Relaxed structures: amorphous SiO2/HfO2 with an oxide layer of 75% Ti and 25% Pa

Each slab has the added oxide between SiO2 below and HfO2 above. Learned potentials melted, quenched and relaxed it. DFT then relaxed only its middle, for up to 12 steps.

A slab (Hf24O113Pa2Si24Ti6), relaxed in r2SCAN:
169
Lattice="10.5 0 0 0 10.5 0 0 0 29" pbc="T T F"
O 8.124 0.929 5.144
O 9.106 3.44 5.345
O 7.974 6.078 5.288
O 0.269 1.223 5.416
O 7.489 8.835 5.362
O 5.513 0.102 5.458
Si 9.298 1.867 5.782
Si 7.098 10.354 5.806
O 2.879 0.58 5.957
O 4.642 2.486 6.049
Si 7.268 7.373 6.042
Si 8.251 4.642 6.067
O 5.643 7.14 6.082
O 1.047 9.253 6.221
Si 1.318 0.357 6.337
Si 4.408 0.924 6.341
O 6.774 4.021 6.267
O 4.247 4.987 6.304
O 2.831 7.26 6.401
Si 5.257 3.793 6.736
Si 4.265 6.544 6.724
Si 1.547 7.996 7.127
O 7.22 0.104 7.418
O 9.171 1.807 7.403
O 0.276 7.023 7.41
O 9.016 5.047 7.456
O 8.074 7.434 7.475
O 4.71 0.629 7.931
O 1.049 0.831 7.874
Si 9.333 6.546 8.03
O 5.75 8.758 8.235
O 5.366 3.629 8.348
O 4.401 6.579 8.346
O 2.059 8.61 8.535
Si 6.03 10.327 8.472
Si 10.263 1.562 8.555
O 2.837 3.448 8.908
O 0.203 3.022 9.099
Si 5.099 7.713 9.244
Si 4.391 3.676 9.609
O 9.43 6.437 9.623
O 9.659 0.537 9.703
Si 1.536 3.397 9.933
O 6.213 0.159 10.044
O 6.296 7.17 10.137
Si 2.481 8.688 10.057
O 4.047 8.372 10.267
O 2.245 10.238 10.4
O 5.209 4.858 10.496
O 1.442 4.892 10.582
O 4.336 2.484 10.693
O 1.677 7.555 10.864
O 9.127 8.581 10.876
O 1.58 2.275 11.094
Si 9.053 6.962 11.108
Si 9.378 10.198 11.09
Si 6.176 5.982 11.221
O 7.798 5.988 11.604
Si 1.448 6.139 11.591
Si 6.447 0.213 11.67
O 8.05 0.259 11.821
Ti 1.807 0.621 11.869
O 10.344 6.391 12.104
O 0.115 10.468 12.108
Si 4.496 2.421 12.307
O 5.866 1.544 12.432
O 5.776 9.468 12.48
O 5.365 6.391 12.568
O 4.497 3.892 12.947
O 2.418 5.926 12.853
O 2.776 9.6 12.87
O 3.232 1.607 12.97
O 8.735 7.955 13.412
Ti 4.285 9.024 13.536
Ti 4.144 5.573 13.662
Hf 10.05 6.544 14.288
O 0.814 1.912 14.491
O 10.412 4.649 14.543
O 4.136 7.442 14.616
O 7.872 0.191 14.841
Ti 8.044 8.765 14.818
O 4.355 10.207 14.937
Hf 2.72 1.132 14.975
O 2.749 3.944 15.158
O 4.588 2.13 15.32
O 5.043 4.985 15.28
O 1.416 10.07 15.279
O 0.965 7.268 15.358
Ti 0.903 3.497 15.499
O 8.399 6.619 15.527
O 6.391 8.757 15.692
Si 4.25 3.671 15.813
O 9.553 9.015 15.82
Hf 6.066 0.607 16.02
Pa 9.719 0.641 16.077
O 9.731 2.648 16.439
Ti 1.233 8.74 16.432
O 2.135 1.959 16.683
O 6.59 2.319 16.755
Pa 4.8 7.816 16.775
Si 8.271 6.141 17.063
O 2.905 8.643 17.063
O 0.971 4.291 17.314
O 7.856 4.598 17.374
O 8.079 0.263 17.491
O 4.29 3.614 17.475
O 3.872 6.194 17.6
O 5.048 10.254 17.558
O 0.486 10.071 17.718
O 9.742 6.173 17.769
O 7.084 7.004 17.776
Hf 9.649 3.774 18.249
Hf 2.38 3.234 18.34
Hf 6.316 3.407 18.365
O 0.466 2.373 18.987
O 8.142 2.62 19.067
O 2.858 1.587 19.282
O 1.788 7.26 19.311
O 5.079 7.706 19.295
Hf 4.363 0.249 19.436
O 5.725 1.822 19.409
Hf 0.926 0.485 19.489
Hf 7.704 0.672 19.455
Hf 3.504 6.404 19.535
Hf 10.445 6.622 19.663
O 6.1 5.072 19.79
Hf 6.917 6.978 19.805
O 8.831 7.639 19.826
O 2.638 4.59 19.9
O 9.66 4.791 20.008
O 2.54 9.816 20.039
O 9.492 10.391 20.017
O 6.182 9.885 20.06
O 4.199 0.732 21.647
O 7.699 0.732 21.649
O 0.699 0.725 21.651
O 0.702 5.975 21.655
O 4.199 5.983 21.652
O 7.698 5.984 21.655
O 0.701 3.449 21.845
O 4.2 3.457 21.848
O 7.703 3.458 21.843
O 0.699 8.699 21.836
O 4.2 8.706 21.85
O 7.699 8.706 21.848
Hf 2.449 4.571 22.137
Hf 5.951 4.575 22.133
Hf 9.453 4.573 22.136
Hf 2.448 9.819 22.129
Hf 5.949 9.823 22.135
Hf 9.45 9.821 22.13
Hf 0.699 1.981 23.236
Hf 4.198 1.984 23.233
Hf 7.7 1.988 23.232
Hf 0.7 7.236 23.234
Hf 4.199 7.234 23.239
Hf 7.699 7.238 23.239
O 2.448 0.689 23.601
O 5.946 0.694 23.604
O 9.448 0.691 23.603
O 2.452 5.942 23.609
O 5.947 5.944 23.607
O 9.45 5.944 23.608
O 2.447 3.131 23.665
O 5.952 3.135 23.657
O 9.45 3.134 23.662
O 2.444 8.384 23.66
O 5.95 8.386 23.667
O 9.453 8.386 23.659

A slab (Hf24O113Pa2Si24Ti6), relaxed in r2SCAN:
169
Lattice="10.5 0 0 0 10.5 0 0 0 29" pbc="T T F"
O 7.371 4.934 5.207
O 4.651 5.591 5.178
O 9.384 2.866 5.448
O 2.756 3.813 5.415
O 6.246 7.569 5.393
O 1.428 1.684 5.454
O 9.777 0.232 5.718
Si 6.162 5.963 5.696
O 4.251 1.66 5.88
Si 10.389 1.69 6.022
Si 8.045 3.649 6.035
Si 3.29 5.213 5.997
O 2.093 6.323 6.009
O 6.211 10.37 6.019
Si 2.782 2.344 6.103
O 6.855 2.518 6.058
O 8.3 8.687 6.167
Si 6.706 8.83 6.339
O 0.492 8.458 6.356
Si 5.757 1.38 6.494
Si 9.676 9.382 6.602
Si 1.117 7.121 7.048
O 6.214 5.723 7.301
O 8.59 4.231 7.475
O 3.717 4.89 7.527
O 10.267 6.33 7.534
O 10.495 1.789 7.654
O 2.528 2.356 7.721
O 6.161 8.542 7.836
O 5.701 1.542 8.106
O 9.468 9.701 8.172
O 0.676 4.146 8.338
Si 9.78 4.975 8.3
Si 5.046 5.304 8.333
O 2.06 7.514 8.319
Si 1.121 2.605 8.495
O 5.278 3.932 9.222
O 4.876 6.665 9.242
Si 5.988 7.882 9.296
Si 5.671 2.356 9.499
O 3.417 9.527 9.513
Si 2.171 8.494 9.633
Si 9.87 9.336 9.682
O 9.172 5.26 9.752
O 7.289 7.112 9.842
O 0.956 9.569 9.816
O 1.223 2.28 10.065
O 9.77 7.768 10.089
O 4.762 1.263 10.338
O 5.759 9.14 10.296
O 7.03 2.537 10.386
Si 8.689 6.637 10.426
Si 4.508 10.164 10.535
O 8.86 10.158 10.628
O 2.275 7.507 10.918
Si 1.364 2.987 11.53
O 1.222 4.616 11.463
Si 7.182 2.571 12.012
O 8.662 6.347 12.018
O 2.848 2.649 12.138
O 4.085 9.983 12.075
Si 8.44 10.235 12.188
O 7.552 1.058 12.451
O 0.308 2.266 12.534
O 8.227 3.684 12.589
Pa 2.026 6.293 12.627
O 5.752 2.949 12.676
O 3.805 5.196 12.671
O 7.582 8.931 12.67
Ti 4.1 3.469 13.125
O 9.781 10.276 13.057
O 2.721 8.348 13.592
Si 3.996 9.393 13.566
Pa 9.003 5.287 13.739
O 0.324 7.176 13.674
Ti 10.476 1.206 13.988
O 0.737 4.583 13.982
O 5.322 8.521 13.969
Si 6.935 8.425 14.058
O 7.371 6.919 14.542
O 3.806 0.144 14.574
O 9.027 1.755 14.897
O 3.537 3.346 14.891
Ti 1.17 8.375 14.936
O 0.884 10.213 14.91
O 2.521 6.128 15.066
O 1.293 2.143 15.235
O 7.502 9.425 15.241
Ti 1.696 4.026 15.382
O 8.112 4.652 15.411
O 5.123 5.247 15.697
O 6.206 2.395 15.777
Hf 2.47 0.56 15.972
O 2.602 8.84 16.195
Hf 7.84 1.581 16.398
Ti 3.691 6.279 16.449
O 0.246 7.927 16.439
Hf 6.912 5.904 16.536
O 0.347 4.464 16.558
Hf 4.754 3.304 16.69
Si 7.574 9.273 16.863
O 3.041 4.668 17.195
O 7.824 7.71 17.24
O 3.239 1.963 17.264
O 5.281 7.147 17.296
O 6.376 10.328 17.302
O 8.805 10.294 17.327
O 8.844 2.626 17.732
O 1.719 0.083 17.887
O 5.971 4.619 17.939
O 8.702 5.48 17.928
Hf 1.438 8.556 17.874
Ti 9.895 4.066 17.998
O 2.518 6.902 18.065
O 5.578 2.287 18.496
O 0.991 3.511 18.908
Hf 5.585 0.34 19.145
Hf 2.131 1.756 19.141
O 10.242 8.654 19.081
Hf 2.233 5.205 19.159
Hf 8.919 7.06 19.231
O 4.63 9.098 19.185
Hf 5.619 7.484 19.292
Hf 9.127 10.327 19.384
O 7.568 8.708 19.486
O 3.474 3.555 19.573
Hf 5.378 3.916 19.703
O 0.298 5.986 19.694
O 0.284 0.879 19.85
O 4.19 5.943 19.833
O 7.409 0.805 19.879
O 3.77 0.914 19.906
O 7.179 6.114 19.901
O 2.094 2.258 21.486
O 5.589 2.256 21.48
O 9.098 2.259 21.478
O 2.095 7.506 21.482
O 5.592 7.507 21.482
O 9.095 7.51 21.48
O 2.093 4.984 21.676
O 5.59 4.985 21.671
O 9.091 4.987 21.672
O 2.095 10.233 21.674
O 5.591 10.235 21.678
O 9.094 10.239 21.674
Hf 0.345 0.855 21.967
Hf 3.842 0.853 21.971
Hf 7.342 0.852 21.965
Hf 0.342 6.104 21.965
Hf 3.841 6.105 21.967
Hf 7.341 6.104 21.965
Hf 2.092 3.52 23.067
Hf 5.59 3.519 23.061
Hf 9.092 3.518 23.06
Hf 2.092 8.769 23.065
Hf 5.592 8.768 23.066
Hf 9.093 8.771 23.062
O 0.342 2.229 23.437
O 3.843 2.23 23.44
O 7.343 2.229 23.431
O 0.343 7.481 23.434
O 3.842 7.479 23.437
O 7.344 7.48 23.434
O 0.34 4.67 23.491
O 3.842 4.671 23.493
O 7.339 4.669 23.487
O 0.343 9.922 23.491
O 3.841 9.92 23.498
O 7.343 9.92 23.491

A slab (Hf24O113Pa2Si24Ti6), relaxed in r2SCAN:
169
Lattice="10.5 0 0 0 10.5 0 0 0 30" pbc="T T F"
O 0.847 8.879 5.477
O 0.932 1.259 5.693
O 0.265 6.257 5.804
O 2.784 7.264 5.819
Si 1.23 7.497 6.247
Si 0.783 10.255 6.328
O 1.045 3.868 6.398
O 5.348 8.243 6.429
O 8.918 4.305 6.466
O 4.71 5.647 6.557
Si 10.377 4.962 6.711
Si 4.135 7.156 6.676
Si 1.398 2.364 6.822
O 9.794 10.191 6.924
O 8.168 1.87 7.048
O 2.973 2.084 7.123
O 4.761 0.127 7.214
O 6.418 3.913 7.244
O 2.071 10.156 7.346
Si 7.937 3.423 7.421
O 7.31 9.97 7.429
Si 5.804 9.42 7.497
Si 8.584 0.428 7.671
Si 3.33 0.616 7.753
Si 5.347 4.935 7.873
O 1.03 7.616 7.877
O 0.608 2.029 8.203
O 3.703 7.353 8.235
O 10.328 5.417 8.273
O 4.253 4.157 8.782
O 5.888 6.121 8.895
O 8.192 3.64 8.994
Si 0.256 6.779 9.042
O 5.713 8.797 9.001
O 9.165 0.664 9.193
Si 4.938 7.411 9.291
O 3.46 0.611 9.36
Si 10.445 1.587 9.62
O 9.502 7.59 9.705
O 1.358 6.541 10.202
O 2.537 2.791 10.322
Si 3.921 3.627 10.298
O 1.025 0.719 10.491
Si 2.576 1.184 10.583
O 9.941 2.808 10.585
Si 8.337 3.217 10.553
O 4.384 7.467 10.785
O 7.669 1.798 10.954
O 5.008 2.663 11.079
O 3.609 4.928 11.178
Si 9.066 8 11.239
O 8.474 9.525 11.34
O 7.673 4.422 11.435
O 7.856 7.028 11.714
O 6.026 0.17 11.799
Si 7.646 0.389 11.795
Si 4.069 6.299 11.844
Si 1.151 6.549 11.802
O 3.403 0.806 11.924
Si 4.942 1.362 12.129
O 10.458 7.654 12.102
O 0.711 5.042 12.177
Si 7.157 5.701 12.333
O 5.522 5.957 12.497
O 2.631 6.826 12.58
O 8.283 0.787 13.236
O 9.606 3.515 13.529
O 5.22 1.739 13.682
Si 0.426 4.439 13.655
O 0.62 0.475 13.944
Ti 9.716 1.685 13.935
O 7.593 5.521 13.868
O 1.469 3.323 14.268
O 0.647 5.758 14.583
Ti 1.853 7.077 15.163
O 0.192 8.383 15.283
O 2.688 8.843 15.315
Ti 1.183 9.969 15.34
O 3.543 6.443 15.492
O 9.404 1.731 15.639
O 3.979 3.319 15.587
Ti 7.282 5.353 15.643
O 5.173 9.872 15.707
Pa 5.387 1.576 15.827
O 2.706 1.061 15.946
Ti 2.19 2.952 15.889
O 6.298 3.879 16.107
O 5.96 6.48 16.31
O 8.84 5.736 16.392
Hf 4.465 4.956 16.734
O 7.091 1.068 16.767
Pa 4.545 8.311 16.769
O 8.468 9 16.809
O 1.41 6.95 16.917
Hf 9.828 7.37 16.977
O 0.596 10.472 17.043
O 2.43 4.455 17.084
Hf 9.014 0.686 17.274
O 1.151 2.444 17.434
O 4.412 1.431 17.898
Hf 2.357 0.831 17.983
O 3.91 6.727 18.185
O 6.092 8.801 18.197
Si 7.693 8.722 18.256
O 3.13 9.35 18.435
O 9.234 2.097 18.574
O 4.915 4.244 18.571
O 8.255 7.231 18.583
O 0.134 8.39 18.578
Hf 1.203 4.049 18.759
O 0.056 5.74 18.753
Hf 1.736 7.059 18.93
O 8.475 9.875 19.13
O 2.735 2.493 19.406
Hf 4.896 2.48 19.688
O 2.423 5.339 19.733
O 6.743 2.079 20.003
O 1.518 0.294 20.062
Hf 4.575 5.737 20.088
O 6.519 5.95 20.177
Hf 10.229 9.337 20.313
Hf 8.617 2.295 20.429
O 0.609 3.011 20.433
Hf 8.418 6.057 20.355
Hf 3.264 9.365 20.546
O 1.578 8.259 20.569
O 4.021 0.768 20.927
Ti 1.902 1.934 20.934
O 8.973 4.22 20.881
O 4.232 7.665 20.895
O 4.444 3.971 21.047
O 9.398 7.675 21.048
O 9.608 0.655 21.085
O 2.869 2.39 22.664
O 8.116 2.388 22.66
O 2.863 5.882 22.666
O 8.113 5.882 22.668
O 2.867 9.381 22.667
O 8.115 9.379 22.666
O 0.141 2.385 22.86
O 5.392 2.383 22.856
O 0.139 5.883 22.869
O 5.39 5.882 22.863
O 0.141 9.381 22.863
O 5.391 9.382 22.86
Hf 4.279 0.633 23.149
Hf 9.529 0.633 23.147
Hf 4.275 4.132 23.148
Hf 4.276 7.63 23.15
Hf 9.526 4.133 23.153
Hf 9.526 7.633 23.156
Hf 1.613 2.384 24.248
Hf 6.863 2.384 24.244
Hf 6.861 9.381 24.248
Hf 1.612 5.881 24.253
Hf 6.861 5.881 24.251
Hf 1.612 9.381 24.251
O 2.906 0.635 24.619
O 8.155 0.635 24.614
O 2.904 4.132 24.622
O 8.155 4.132 24.624
O 2.903 7.632 24.621
O 8.153 7.633 24.626
O 0.466 0.634 24.674
O 5.716 0.635 24.674
O 0.464 4.131 24.68
O 5.714 4.131 24.674
O 0.463 7.635 24.683
O 5.713 7.633 24.676
